Relaxed structures from a DFT study of Te on N's site at the inversion domain boundary of the type IDB* on (10-10) in AlN (P63mc)

They can include metastable forms and reference structures, such as a clean host or a free molecule. Learned potentials proposed many of the starting structures, and made any amorphous part.

A guest at one site (Al168N167Te, charge +1), relaxed in r2SCAN:
336
Lattice="9.3213 0 0 0 9.9579 0 0 0 37.7299" pbc="T T T"
N 0.002 3.01 0.84
N 3.103 3.01 0.84
N 6.213 3.016 0.83
Al -0.001 4.908 0.824
Al 3.106 4.908 0.824
Al 6.213 4.91 0.815
N 3.107 7.989 0.83
N 6.213 7.991 0.816
N 9.319 7.989 0.83
Al 0.001 9.89 0.808
Al 3.104 9.89 0.808
Al 6.213 9.889 0.775
N 1.553 0.515 1.722
N 4.674 0.527 1.679
N 7.753 0.527 1.679
Al 1.553 2.412 1.727
Al 4.662 2.426 1.714
Al 7.765 2.426 1.714
N 1.553 5.494 1.733
N 4.664 5.496 1.728
N 7.763 5.496 1.728
Al 1.553 7.395 1.705
Al 4.666 7.392 1.697
Al 7.761 7.392 1.697
Al 4.698 9.889 3.43
Al 7.729 9.889 3.43
N 1.553 2.98 3.545
N 4.664 3.001 3.527
N 7.763 3.001 3.527
Al 1.553 4.879 3.509
Al 4.673 4.895 3.509
Al 7.754 4.895 3.509
N 1.553 7.983 3.515
N 4.671 7.989 3.5
N 7.756 7.989 3.5
Al 1.553 9.883 3.502
N 3.164 0.511 4.342
N 9.262 0.511 4.342
Al 3.116 7.349 4.344
Al 9.311 7.349 4.344
N 6.213 0.51 4.417
Al 3.114 2.428 4.441
Al 6.213 2.42 4.419
Al 9.313 2.428 4.441
N 3.109 5.481 4.392
N 6.213 5.496 4.441
N 9.317 5.481 4.392
Al 6.213 7.392 4.403
Al 3.483 9.707 5.99
Al 8.943 9.707 5.99
N 6.213 3.017 6.226
N 3.144 3.115 6.226
N 9.283 3.115 6.227
Al 6.213 4.899 6.244
Al 3.172 4.991 6.202
Al 9.255 4.991 6.202
N 3.169 7.868 6.159
N 9.257 7.868 6.159
N 6.213 8.019 6.207
Al 6.213 9.913 6.237
N 4.713 0.53 7.117
N 7.713 0.53 7.117
Al 4.655 2.465 7.111
Al 7.771 2.465 7.111
N 1.553 5.39 7.144
N 4.692 5.503 7.147
N 7.734 5.503 7.147
Al 1.553 7.439 7.091
Al 4.701 7.388 7.115
Al 7.726 7.388 7.115
Te 1.553 0.456 7.163
Al 1.553 3.035 7.22
Al 4.655 0.652 9.027
Al 7.771 0.652 9.027
N 4.649 2.571 8.997
N 7.777 2.571 8.997
Al 4.672 5.649 9.031
Al 7.754 5.649 9.031
N 1.553 7.53 8.981
N 4.658 7.578 8.987
N 7.768 7.578 8.987
N 1.553 2.742 9.12
Al 1.553 5.631 9.053
Al 1.553 0.876 9.51
N 6.213 0.084 9.897
Al 3.16 3.226 9.942
Al 6.213 3.152 9.874
Al 9.267 3.226 9.942
N 6.213 5.049 9.895
N 3.13 5.095 9.911
N 9.296 5.095 9.911
Al 0.006 8.151 9.882
Al 3.099 8.151 9.882
Al 6.213 8.154 9.879
N 3.145 0.097 10.008
N 9.281 0.097 10.008
Al 6.213 0.678 11.709
N 3.116 2.58 11.712
N 6.213 2.578 11.679
N 9.311 2.58 11.712
Al 3.111 5.678 11.717
Al 6.213 5.657 11.7
Al 9.315 5.678 11.717
N 0 7.569 11.683
N 3.106 7.569 11.683
N 6.213 7.555 11.671
Al 3.155 0.68 11.799
Al 9.272 0.68 11.799
N 1.553 0.1 12.607
N 4.691 0.079 12.631
N 7.735 0.079 12.631
Al 1.553 3.175 12.606
Al 4.672 3.172 12.609
Al 7.754 3.172 12.609
N 1.553 5.073 12.583
N 4.663 5.07 12.589
N 7.763 5.07 12.589
Al 4.667 8.139 12.595
Al 7.759 8.139 12.595
Al 1.553 8.151 12.595
Al 1.553 0.679 14.414
Al 4.673 0.674 14.422
Al 7.754 0.674 14.422
N 1.553 2.577 14.386
N 4.664 2.573 14.388
N 7.762 2.573 14.388
Al 1.553 5.656 14.391
Al 4.662 5.654 14.395
Al 7.765 5.654 14.395
N 4.661 7.55 14.379
N 7.765 7.55 14.379
N 1.553 7.555 14.376
N 3.108 0.082 15.283
N 6.213 0.076 15.303
N 9.318 0.082 15.283
Al 3.108 3.164 15.289
Al 6.213 3.164 15.296
Al 9.319 3.164 15.289
N -0.001 5.061 15.272
N 3.106 5.061 15.272
N 6.213 5.06 15.278
Al 3.107 8.14 15.284
Al 6.213 8.137 15.29
Al 9.319 8.14 15.284
Al 3.107 0.667 17.084
Al 6.213 0.667 17.094
Al 9.32 0.667 17.084
N 3.107 2.566 17.069
N 6.213 2.566 17.075
N 9.32 2.566 17.069
Al 3.106 5.647 17.075
Al 6.213 5.646 17.079
Al 9.32 5.647 17.075
N 3.106 7.545 17.065
N 6.213 7.543 17.07
N 9.32 7.545 17.065
N 1.553 0.074 17.962
N 4.658 0.073 17.967
N 7.769 0.073 17.967
Al 1.553 3.155 17.969
Al 4.659 3.155 17.972
Al 7.768 3.155 17.972
N 1.553 5.053 17.957
N 4.659 5.053 17.959
N 7.768 5.053 17.959
Al 1.553 8.133 17.967
Al 4.659 8.132 17.97
Al 7.767 8.132 17.97
N 1.553 7.538 19.75
Al 1.553 0.66 19.761
Al 4.659 0.66 19.764
Al 7.768 0.66 19.764
N 1.553 2.559 19.752
N 4.659 2.559 19.754
N 7.767 2.559 19.754
Al 1.553 5.64 19.757
Al 4.659 5.639 19.758
Al 7.767 5.639 19.758
N 4.659 7.538 19.752
N 7.767 7.538 19.752
N 0 0.067 20.645
N 3.105 0.067 20.645
N 6.213 0.068 20.645
Al 0 3.149 20.65
Al 3.106 3.149 20.65
N -0.001 5.047 20.642
N 3.106 5.047 20.642
N 6.213 5.047 20.642
Al -0.001 8.127 20.649
Al 3.106 8.127 20.649
Al 6.213 8.127 20.649
Al 6.213 3.149 20.65
Al -0.001 0.654 22.441
Al 3.106 0.654 22.441
Al 6.213 0.654 22.441
N -0.001 2.554 22.435
N 3.106 2.554 22.435
N 6.213 2.554 22.435
Al -0.001 5.633 22.439
Al 3.106 5.633 22.439
Al 6.213 5.633 22.439
N -0.001 7.532 22.434
N 3.106 7.532 22.434
N 6.213 7.532 22.434
N 1.553 0.063 23.326
N 4.66 0.063 23.326
N 7.767 0.063 23.326
Al 1.553 3.146 23.325
Al 4.66 3.146 23.324
Al 7.767 3.146 23.324
N 1.553 5.042 23.325
N 4.66 5.042 23.325
N 7.767 5.042 23.325
Al 1.553 8.125 23.324
Al 4.66 8.125 23.324
Al 7.767 8.125 23.324
Al 1.553 0.654 25.125
Al 4.66 0.654 25.125
Al 7.767 0.654 25.125
N 1.553 2.542 25.114
N 4.66 2.542 25.114
N 7.767 2.542 25.114
Al 1.553 5.633 25.125
Al 4.66 5.633 25.124
Al 7.767 5.633 25.124
N 1.553 7.521 25.113
N 4.66 7.521 25.113
N 7.767 7.521 25.113
N 3.106 0.068 25.982
N 6.213 0.068 25.982
N 9.32 0.068 25.982
Al 3.106 3.128 25.977
Al 6.213 3.128 25.977
Al 9.32 3.128 25.977
N 3.106 5.047 25.982
N 6.213 5.047 25.982
N 9.32 5.047 25.982
Al 3.106 8.106 25.977
Al 6.213 8.106 25.977
Al 9.32 8.106 25.977
N 3.106 3.028 27.855
N 6.213 3.028 27.855
N 9.32 3.028 27.855
Al 3.106 4.947 27.858
Al 6.213 4.947 27.858
Al 9.32 4.947 27.858
N 3.106 8.006 27.854
N 6.213 8.006 27.854
N 9.32 8.006 27.854
Al 3.106 9.926 27.857
Al 6.213 9.926 27.857
Al 9.32 9.926 27.857
N 1.553 0.554 28.721
N 4.66 0.554 28.722
N 7.767 0.554 28.722
Al 1.553 2.442 28.71
Al 4.66 2.442 28.71
Al 7.767 2.442 28.71
N 1.553 5.532 28.723
N 4.66 5.532 28.723
N 7.767 5.532 28.723
Al 1.553 7.421 28.709
Al 4.66 7.421 28.71
Al 7.767 7.421 28.71
N 1.553 3.033 30.511
N 4.66 3.032 30.512
N 7.767 3.032 30.512
Al 1.553 4.928 30.511
Al 4.66 4.928 30.511
Al 7.767 4.928 30.511
N 1.553 8.011 30.51
N 4.66 8.011 30.511
N 7.767 8.011 30.511
Al 1.553 9.907 30.508
Al 4.66 9.907 30.509
Al 7.767 9.907 30.509
N 0 0.542 31.399
N 3.106 0.542 31.399
N 6.213 0.542 31.4
Al -0.001 2.441 31.395
Al 3.106 2.441 31.395
Al 6.213 2.441 31.396
N -0.001 5.52 31.402
N 3.106 5.52 31.402
N 6.213 5.52 31.403
Al -0.001 7.42 31.394
Al 3.106 7.42 31.394
Al 6.213 7.42 31.394
N 0 3.027 33.194
N 3.105 3.027 33.194
N 6.213 3.027 33.195
Al 0 4.925 33.186
Al 3.105 4.925 33.186
Al 6.213 4.925 33.187
N 0 8.005 33.192
N 3.105 8.005 33.192
N 6.213 8.006 33.193
Al 0 9.904 33.181
Al 3.105 9.904 33.181
Al 6.213 9.904 33.182
N 1.553 0.535 34.081
N 4.658 0.536 34.077
N 7.769 0.536 34.077
Al 1.553 2.434 34.078
Al 4.659 2.434 34.077
Al 7.768 2.434 34.077
N 1.553 5.514 34.088
N 4.659 5.514 34.085
N 7.767 5.514 34.085
Al 1.553 7.412 34.075
Al 4.659 7.412 34.073
Al 7.768 7.412 34.073
N 1.553 3.02 35.88
N 4.657 3.02 35.878
N 7.769 3.02 35.878
Al 1.553 4.918 35.869
Al 4.658 4.918 35.866
Al 7.768 4.918 35.866
N 1.553 7.998 35.876
N 4.658 7.999 35.873
N 7.769 7.999 35.873
Al 1.553 9.897 35.86
Al 4.656 9.898 35.854
Al 7.771 9.898 35.854
N 6.213 0.531 36.741
Al 6.213 7.403 36.746
N 0.001 0.528 36.762
N 3.104 0.528 36.762
Al 0 2.427 36.762
Al 3.105 2.427 36.762
Al 6.213 2.429 36.755
N 3.106 5.506 36.774
N 6.213 5.506 36.766
N 9.32 5.506 36.774
Al 3.106 7.404 36.755
Al 9.32 7.404 36.755

A guest at one site (Al168N167Te, charge +1), relaxed in r2SCAN:
336
Lattice="9.3213 0 0 0 9.9579 0 0 0 37.7299" pbc="T T T"
N 0 3.054 0.817
N 3.132 3.062 0.801
N 6.189 3.062 0.801
Al 0 4.958 0.817
Al 3.116 4.959 0.817
Al 6.205 4.959 0.817
N 0 8.035 0.84
N 3.114 8.035 0.827
N 6.207 8.035 0.827
Al 0 9.933 0.82
Al 3.115 9.931 0.815
Al 6.206 9.931 0.815
Al 1.588 2.473 1.647
Al 7.733 2.473 1.647
N 1.559 0.574 1.722
N 4.661 0.565 1.739
N 7.762 0.574 1.722
Al 4.661 2.467 1.718
N 1.559 5.543 1.719
N 4.661 5.544 1.742
N 7.762 5.543 1.719
Al 1.565 7.438 1.702
Al 4.661 7.443 1.723
Al 7.756 7.438 1.702
N 1.585 3.053 3.443
N 7.736 3.053 3.443
N 4.661 3.05 3.529
Al 4.661 4.947 3.529
Al 1.546 4.976 3.511
Al 7.775 4.976 3.511
N 1.599 8.046 3.501
N 4.661 8.03 3.53
N 7.722 8.046 3.501
Al 1.602 9.915 3.495
Al 4.661 9.935 3.525
Al 7.719 9.915 3.495
Al 0 2.302 4.036
N 0 5.69 4.345
Al 0 7.562 4.313
N 0 0.463 4.392
N 3.11 0.575 4.447
N 6.211 0.575 4.447
Al 3.108 2.472 4.421
Al 6.213 2.472 4.421
N 3.101 5.522 4.442
N 6.221 5.522 4.442
Al 3.119 7.423 4.422
Al 6.202 7.423 4.422
N 3.157 3.057 6.249
N 6.164 3.057 6.249
Al 0 5.717 6.218
N 0 7.963 6.23
N 3.155 8.046 6.213
N 6.167 8.046 6.213
Al 3.157 9.899 6.226
Al 6.164 9.899 6.226
Te 0 3.242 6.277
Al 3.095 4.972 6.258
Al 6.226 4.972 6.258
Al 0 9.924 6.25
N 4.661 0.572 7.144
Al 4.661 2.493 7.14
N 4.661 5.512 7.125
N 1.62 5.711 7.133
N 7.701 5.711 7.133
Al 4.661 7.42 7.124
N 1.598 0.398 7.191
N 7.723 0.398 7.191
Al 1.638 7.607 7.188
Al 7.683 7.607 7.188
Al 1.898 2.262 7.323
Al 7.423 2.262 7.323
Al 4.661 0.633 9.046
N 4.661 2.56 9.024
Al 4.661 5.6 9.016
Al 1.56 5.667 9.012
Al 7.761 5.667 9.012
N 4.661 7.522 9.007
Al 1.56 0.525 9.118
Al 7.761 0.525 9.118
N 1.607 2.449 9.118
N 7.714 2.449 9.118
N 1.559 7.599 9.06
N 7.762 7.599 9.06
N 0 5.016 9.848
N 3.142 0.026 9.936
N 6.18 0.026 9.936
Al 0 3.105 9.883
N 3.098 5.026 9.885
N 6.223 5.026 9.885
Al 3.136 8.106 9.93
Al 6.185 8.106 9.93
N 0 0.022 9.956
Al 3.124 3.135 9.952
Al 6.197 3.135 9.952
Al 0 8.108 9.95
Al 3.118 0.64 11.734
Al 6.203 0.64 11.734
Al 0 0.652 11.742
N 0 2.546 11.692
N 3.121 2.537 11.724
N 6.201 2.537 11.724
Al 0 5.598 11.69
Al 3.107 5.616 11.706
Al 6.214 5.616 11.706
N 0 7.494 11.711
N 3.113 7.509 11.706
N 6.208 7.509 11.706
N 1.556 0.044 12.597
N 4.661 0.041 12.614
N 7.765 0.044 12.597
Al 1.554 3.125 12.604
Al 4.661 3.129 12.63
Al 7.767 3.125 12.604
N 1.553 5.021 12.579
N 4.661 5.026 12.586
N 7.768 5.021 12.579
Al 1.555 8.098 12.606
Al 4.661 8.1 12.617
Al 7.766 8.098 12.606
Al 1.555 0.635 14.401
Al 4.661 0.636 14.41
Al 7.766 0.635 14.401
N 1.552 2.534 14.385
N 4.661 2.534 14.402
N 7.769 2.534 14.385
Al 1.552 5.614 14.386
Al 4.661 5.616 14.393
Al 7.769 5.614 14.386
N 1.555 7.512 14.385
N 4.661 7.512 14.393
N 7.767 7.512 14.385
N 0 0.044 15.278
N 3.105 0.044 15.283
N 6.216 0.044 15.283
Al 0 3.126 15.287
Al 3.104 3.126 15.292
Al 6.217 3.126 15.292
N 0 5.024 15.27
N 3.105 5.024 15.271
N 6.216 5.024 15.271
Al 0 8.103 15.286
Al 3.106 8.103 15.29
Al 6.215 8.103 15.29
Al 0 0.637 17.077
Al 3.106 0.638 17.08
Al 6.215 0.638 17.08
N 0 2.536 17.068
N 3.105 2.536 17.072
N 6.216 2.536 17.072
Al 0 5.616 17.071
Al 3.106 5.616 17.073
Al 6.215 5.616 17.073
N 0 7.515 17.067
N 3.106 7.514 17.07
N 6.215 7.514 17.07
N 1.552 0.047 17.961
N 4.661 0.047 17.961
N 7.769 0.047 17.961
Al 1.552 3.128 17.969
Al 4.661 3.128 17.968
Al 7.769 3.128 17.969
N 1.553 5.026 17.957
N 4.661 5.026 17.956
N 7.768 5.026 17.957
Al 1.553 8.106 17.968
Al 4.661 8.106 17.968
Al 7.768 8.106 17.968
Al 1.553 0.64 19.757
Al 4.661 0.641 19.757
Al 7.768 0.64 19.757
N 1.553 2.539 19.752
N 4.661 2.539 19.752
N 7.768 2.539 19.752
Al 1.553 5.619 19.754
Al 4.661 5.619 19.754
Al 7.768 5.619 19.754
N 1.553 7.518 19.752
N 4.661 7.518 19.752
N 7.768 7.518 19.752
N 0 0.051 20.643
N 3.107 0.051 20.642
N 6.214 0.051 20.642
Al 0 3.132 20.647
Al 3.107 3.132 20.646
Al 6.214 3.132 20.646
N 0 5.03 20.641
N 3.107 5.03 20.64
N 6.214 5.03 20.64
Al 0 8.111 20.647
Al 3.107 8.111 20.646
Al 6.214 8.111 20.646
Al 0 0.644 22.437
Al 3.107 0.644 22.436
Al 6.214 0.644 22.436
N 0 2.544 22.434
N 3.107 2.544 22.434
N 6.214 2.544 22.434
Al 0 5.623 22.435
Al 3.107 5.623 22.435
Al 6.214 5.623 22.435
N 0 7.522 22.434
N 3.107 7.522 22.434
N 6.214 7.522 22.434
N 1.554 0.056 23.324
N 4.661 0.056 23.324
N 7.768 0.056 23.324
Al 1.554 3.139 23.321
Al 4.661 3.139 23.321
Al 7.768 3.139 23.321
N 1.554 5.035 23.323
N 4.661 5.035 23.323
N 7.768 5.035 23.323
Al 1.554 8.118 23.321
Al 4.661 8.118 23.321
Al 7.768 8.118 23.321
Al 1.554 0.654 25.12
Al 4.661 0.654 25.12
Al 7.768 0.654 25.12
N 1.554 2.542 25.113
N 4.661 2.542 25.113
N 7.768 2.542 25.113
Al 1.554 5.633 25.12
Al 4.661 5.633 25.12
Al 7.768 5.633 25.12
N 1.554 7.521 25.113
N 4.661 7.521 25.113
N 7.768 7.521 25.113
N 0 0.071 25.979
N 3.107 0.071 25.979
N 6.214 0.071 25.979
Al 0 3.131 25.974
Al 3.107 3.131 25.974
Al 6.214 3.131 25.974
N 0 5.05 25.978
N 3.107 5.05 25.978
N 6.214 5.05 25.978
Al 0 8.11 25.975
Al 3.107 8.11 25.975
Al 6.214 8.11 25.975
N 0 3.038 27.852
N 3.107 3.038 27.853
N 6.214 3.038 27.853
Al 0 4.957 27.853
Al 3.107 4.957 27.853
Al 6.214 4.957 27.853
N 0 8.017 27.854
N 3.107 8.017 27.854
N 6.214 8.017 27.854
Al 0 9.935 27.853
Al 3.107 9.935 27.854
Al 6.214 9.935 27.854
N 1.553 0.566 28.719
N 4.661 0.566 28.719
N 7.768 0.566 28.719
Al 1.553 2.454 28.706
Al 4.661 2.454 28.706
Al 7.768 2.454 28.706
N 1.553 5.545 28.719
N 4.661 5.545 28.719
N 7.768 5.545 28.719
Al 1.553 7.433 28.708
Al 4.661 7.433 28.708
Al 7.768 7.433 28.708
N 1.553 3.051 30.507
N 4.661 3.051 30.507
N 7.768 3.051 30.507
Al 1.553 4.947 30.507
Al 4.661 4.947 30.507
Al 7.768 4.947 30.507
N 1.553 8.03 30.509
N 4.661 8.03 30.51
N 7.768 8.03 30.509
Al 1.553 9.925 30.507
Al 4.661 9.925 30.507
Al 7.768 9.925 30.507
N 0 0.563 31.4
N 3.107 0.563 31.398
N 6.215 0.563 31.398
Al 0 2.462 31.391
Al 3.106 2.462 31.389
Al 6.215 2.462 31.389
N 0 5.542 31.4
N 3.107 5.542 31.398
N 6.215 5.542 31.398
Al 0 7.441 31.393
Al 3.106 7.441 31.392
Al 6.215 7.441 31.392
N 0 3.054 33.19
N 3.105 3.054 33.186
N 6.216 3.054 33.186
Al 0 4.953 33.184
Al 3.106 4.953 33.181
Al 6.215 4.953 33.181
N 0 8.033 33.193
N 3.106 8.033 33.191
N 6.215 8.033 33.191
Al 0 9.931 33.184
Al 3.106 9.93 33.182
Al 6.215 9.93 33.182
N 1.554 0.565 34.084
N 4.661 0.565 34.079
N 7.767 0.565 34.084
Al 1.554 2.464 34.07
Al 4.661 2.464 34.061
Al 7.767 2.464 34.07
N 1.554 5.544 34.083
N 4.661 5.546 34.078
N 7.767 5.544 34.083
Al 1.553 7.443 34.076
Al 4.661 7.443 34.071
Al 7.768 7.443 34.076
N 1.555 3.056 35.87
N 4.661 3.058 35.854
N 7.766 3.056 35.87
Al 1.555 4.956 35.864
Al 4.661 4.956 35.858
Al 7.766 4.956 35.864
N 1.553 8.035 35.878
N 4.661 8.035 35.871
N 7.768 8.035 35.878
Al 1.554 9.932 35.865
Al 4.661 9.931 35.859
Al 7.767 9.932 35.865
Al 0 2.464 36.743
Al 3.117 2.466 36.737
Al 6.204 2.466 36.737
N 0 0.565 36.77
N 3.11 0.567 36.766
N 6.211 0.567 36.766
N 0 5.546 36.767
N 3.11 5.547 36.766
N 6.211 5.547 36.766
Al 0 7.445 36.76
Al 3.11 7.444 36.754
Al 6.211 7.444 36.754

A guest at one site (Al168N167Te, charge +1), relaxed in r2SCAN:
336
Lattice="9.3213 0 0 0 9.9579 0 0 0 37.7299" pbc="T T T"
N 3.114 3.025 0.83
N 6.207 3.025 0.83
Al 0 4.909 0.818
Al 3.12 4.919 0.815
Al 6.202 4.919 0.815
N 0 8.014 0.835
N 3.116 8.011 0.825
N 6.205 8.011 0.825
Al 0 9.912 0.818
Al 3.142 9.91 0.753
Al 6.179 9.91 0.753
N 0 3.009 0.851
N 1.608 0.534 1.665
N 4.66 0.531 1.727
N 7.713 0.534 1.666
Al 4.661 2.441 1.73
Al 1.567 2.455 1.741
Al 7.754 2.455 1.741
N 1.558 5.52 1.697
N 7.763 5.521 1.697
Al 1.558 7.388 1.674
Al 4.661 7.413 1.728
Al 7.763 7.388 1.674
N 4.661 5.514 1.75
Al 1.88 9.735 3.331
Al 7.442 9.735 3.331
N 4.661 3.018 3.539
N 1.615 3.161 3.507
N 7.707 3.161 3.507
Al 4.661 4.91 3.543
Al 1.635 5.036 3.496
Al 7.686 5.036 3.496
N 1.596 7.892 3.512
N 7.725 7.892 3.512
N 4.661 8.018 3.532
Al 4.661 9.922 3.534
N 3.158 0.535 4.443
N 6.163 0.535 4.443
Al 3.1 2.451 4.434
Al 6.221 2.452 4.434
Te 0 0.665 4.515
Al 0 3.144 4.457
N 0 5.433 4.464
N 3.143 5.521 4.478
N 6.178 5.521 4.478
Al 0 7.417 4.455
Al 3.149 7.388 4.468
Al 6.172 7.388 4.468
N 3.098 3.012 6.247
N 6.223 3.012 6.247
N 3.111 8.02 6.245
N 6.21 8.02 6.245
N 0 3.16 6.346
Al 3.12 4.906 6.278
Al 6.201 4.906 6.278
N 0 7.903 6.323
Al 3.108 9.911 6.276
Al 6.213 9.911 6.276
Al 0 5.023 6.383
Al 0 9.721 6.764
N 4.661 0.526 7.142
Al 4.661 2.44 7.132
N 4.661 5.509 7.144
Al 4.661 7.436 7.14
Al 1.546 2.466 7.164
Al 7.775 2.466 7.164
N 1.598 5.513 7.172
N 7.723 5.513 7.172
Al 1.607 7.395 7.166
Al 7.714 7.395 7.166
N 1.599 0.518 7.253
N 7.722 0.518 7.254
Al 4.661 0.642 9.04
N 1.557 2.585 9.04
N 4.661 2.564 9.008
N 7.764 2.585 9.04
Al 4.661 5.624 9.036
N 1.559 7.546 9.03
N 4.661 7.546 9.011
N 7.762 7.546 9.03
Al 1.588 0.679 9.118
Al 7.734 0.679 9.118
Al 1.566 5.62 9.063
Al 7.756 5.62 9.063
N 0 0.063 9.903
N 3.128 0.059 9.933
N 6.193 0.059 9.933
Al 0 3.162 9.909
Al 3.119 3.155 9.904
Al 6.202 3.155 9.904
N 0 5.048 9.902
N 3.118 5.041 9.909
N 6.204 5.041 9.909
Al 0 8.122 9.908
Al 3.114 8.129 9.906
Al 6.207 8.129 9.906
Al 0 0.659 11.72
Al 3.118 0.661 11.728
Al 6.203 0.661 11.728
N 0 2.556 11.692
N 3.111 2.557 11.692
N 6.21 2.557 11.692
Al 0 5.641 11.712
Al 3.111 5.639 11.713
Al 6.21 5.639 11.713
N 0 7.536 11.693
N 3.11 7.534 11.692
N 6.211 7.534 11.692
N 1.555 0.065 12.589
N 4.661 0.062 12.607
N 7.766 0.065 12.589
Al 1.555 3.144 12.594
Al 4.661 3.146 12.6
Al 7.766 3.144 12.594
N 1.554 5.044 12.584
N 4.661 5.044 12.592
N 7.767 5.044 12.584
Al 1.556 8.123 12.595
Al 4.661 8.121 12.601
Al 7.765 8.123 12.595
Al 1.554 0.654 14.391
Al 4.661 0.654 14.4
Al 7.768 0.654 14.391
N 1.554 2.553 14.377
N 4.661 2.553 14.382
N 7.767 2.553 14.377
Al 1.554 5.633 14.387
Al 4.661 5.633 14.392
Al 7.767 5.633 14.387
N 1.554 7.531 14.377
N 4.661 7.53 14.382
N 7.767 7.531 14.377
N 0 0.062 15.271
N 3.105 0.061 15.275
N 6.216 0.061 15.275
Al 0 3.142 15.277
Al 3.106 3.143 15.28
Al 6.215 3.143 15.28
N 0 5.041 15.268
N 3.106 5.041 15.271
N 6.215 5.041 15.271
Al 0 8.121 15.278
Al 3.107 8.121 15.28
Al 6.215 8.121 15.28
Al 0 0.651 17.069
Al 3.106 0.651 17.071
Al 6.215 0.651 17.071
N 0 2.55 17.061
N 3.107 2.55 17.063
N 6.215 2.55 17.063
Al 0 5.63 17.067
Al 3.107 5.63 17.069
Al 6.215 5.63 17.069
N 0 7.529 17.061
N 3.107 7.528 17.063
N 6.215 7.528 17.063
N 1.553 0.059 17.955
N 4.661 0.06 17.954
N 7.769 0.059 17.955
Al 1.553 3.14 17.96
Al 4.661 3.14 17.96
Al 7.768 3.14 17.96
N 1.553 5.039 17.953
N 4.661 5.039 17.953
N 7.768 5.039 17.953
Al 1.553 8.119 17.96
Al 4.661 8.119 17.96
Al 7.768 8.119 17.96
Al 1.553 0.65 19.749
Al 4.661 0.65 19.749
Al 7.768 0.65 19.749
N 1.553 2.548 19.745
N 4.661 2.548 19.745
N 7.768 2.548 19.745
Al 1.553 5.629 19.748
Al 4.661 5.629 19.748
Al 7.768 5.629 19.748
N 1.553 7.527 19.745
N 4.661 7.527 19.745
N 7.768 7.527 19.745
N 0 0.059 20.637
N 3.107 0.059 20.636
N 6.214 0.059 20.636
Al 0 3.14 20.64
Al 3.107 3.139 20.639
Al 6.214 3.139 20.639
N 0 5.038 20.636
N 3.107 5.038 20.636
N 6.214 5.038 20.636
Al 0 8.118 20.639
Al 3.107 8.118 20.639
Al 6.214 8.118 20.639
Al 0 0.648 22.43
Al 3.107 0.648 22.43
Al 6.214 0.648 22.43
N 0 2.548 22.428
N 3.107 2.548 22.428
N 6.214 2.548 22.428
Al 0 5.627 22.43
Al 3.107 5.627 22.429
Al 6.214 5.627 22.429
N 0 7.527 22.428
N 3.107 7.527 22.428
N 6.214 7.527 22.428
N 1.554 0.059 23.318
N 4.661 0.059 23.318
N 7.768 0.059 23.318
Al 1.554 3.142 23.314
Al 4.661 3.142 23.314
Al 7.768 3.142 23.314
N 1.554 5.038 23.319
N 4.661 5.038 23.319
N 7.768 5.038 23.319
Al 1.554 8.121 23.314
Al 4.661 8.121 23.314
Al 7.768 8.121 23.314
Al 1.554 0.654 25.114
Al 4.661 0.654 25.114
Al 7.768 0.654 25.114
N 1.554 2.542 25.108
N 4.661 2.542 25.108
N 7.768 2.542 25.108
Al 1.554 5.632 25.115
Al 4.661 5.632 25.115
Al 7.768 5.632 25.115
N 1.554 7.521 25.107
N 4.661 7.521 25.108
N 7.768 7.521 25.107
N 0 0.069 25.974
N 3.107 0.069 25.974
N 6.214 0.069 25.974
Al 0 3.129 25.968
Al 3.107 3.129 25.969
Al 6.214 3.129 25.969
N 0 5.049 25.975
N 3.107 5.049 25.975
N 6.214 5.049 25.975
Al 0 8.108 25.967
Al 3.107 8.108 25.968
Al 6.214 8.108 25.968
N 0 3.033 27.849
N 3.107 3.032 27.849
N 6.214 3.032 27.849
Al 0 4.951 27.848
Al 3.107 4.952 27.849
Al 6.214 4.952 27.849
N 0 8.011 27.848
N 3.107 8.011 27.849
N 6.214 8.011 27.849
Al 0 9.93 27.846
Al 3.107 9.931 27.847
Al 6.214 9.931 27.847
N 1.553 0.559 28.714
N 4.661 0.559 28.715
N 7.768 0.559 28.714
Al 1.553 2.447 28.702
Al 4.661 2.447 28.702
Al 7.768 2.447 28.702
N 1.553 5.538 28.717
N 4.661 5.538 28.717
N 7.768 5.538 28.717
Al 1.553 7.426 28.701
Al 4.661 7.426 28.702
Al 7.768 7.426 28.701
N 1.553 3.04 30.506
N 4.661 3.04 30.507
N 7.768 3.04 30.506
Al 1.553 4.935 30.503
Al 4.661 4.935 30.503
Al 7.768 4.936 30.503
N 1.553 8.018 30.505
N 4.661 8.019 30.506
N 7.768 8.018 30.505
Al 1.552 9.914 30.499
Al 4.661 9.915 30.5
Al 7.769 9.914 30.499
N 0 0.55 31.394
N 3.105 0.55 31.39
N 6.216 0.55 31.39
Al 0 2.45 31.388
Al 3.106 2.45 31.387
Al 6.215 2.45 31.387
N 0 5.528 31.399
N 3.106 5.528 31.397
N 6.215 5.528 31.397
Al 0 7.428 31.388
Al 3.106 7.428 31.386
Al 6.215 7.428 31.386
N 0 3.037 33.191
N 3.105 3.037 33.189
N 6.217 3.037 33.189
Al 0 4.935 33.181
Al 3.105 4.935 33.178
Al 6.216 4.935 33.178
N 0 8.015 33.19
N 3.105 8.016 33.187
N 6.216 8.016 33.187
Al 0 9.914 33.174
Al 3.104 9.914 33.169
Al 6.218 9.914 33.169
N 1.552 0.546 34.076
N 4.661 0.549 34.057
N 7.769 0.546 34.076
Al 1.552 2.446 34.073
Al 4.661 2.447 34.065
Al 7.769 2.446 34.073
N 1.554 5.525 34.085
N 4.661 5.525 34.077
N 7.768 5.525 34.085
Al 1.553 7.423 34.07
Al 4.661 7.422 34.062
Al 7.768 7.423 34.07
Al 4.661 9.909 35.823
N 1.551 3.032 35.879
N 4.661 3.036 35.867
N 7.77 3.032 35.879
Al 1.553 4.93 35.864
Al 4.661 4.931 35.855
Al 7.768 4.93 35.864
N 1.554 8.011 35.876
N 4.661 8.011 35.864
N 7.767 8.011 35.876
Al 1.551 9.911 35.853
Al 7.77 9.911 35.853
N 3.12 0.547 36.727
N 6.202 0.547 36.727
Al 3.112 7.415 36.747
Al 6.209 7.415 36.747
N 0 0.539 36.766
Al 0 2.437 36.765
Al 3.11 2.446 36.751
Al 6.211 2.446 36.751
N 0 5.518 36.773
N 3.112 5.519 36.767
N 6.21 5.519 36.767
Al 0 7.419 36.753
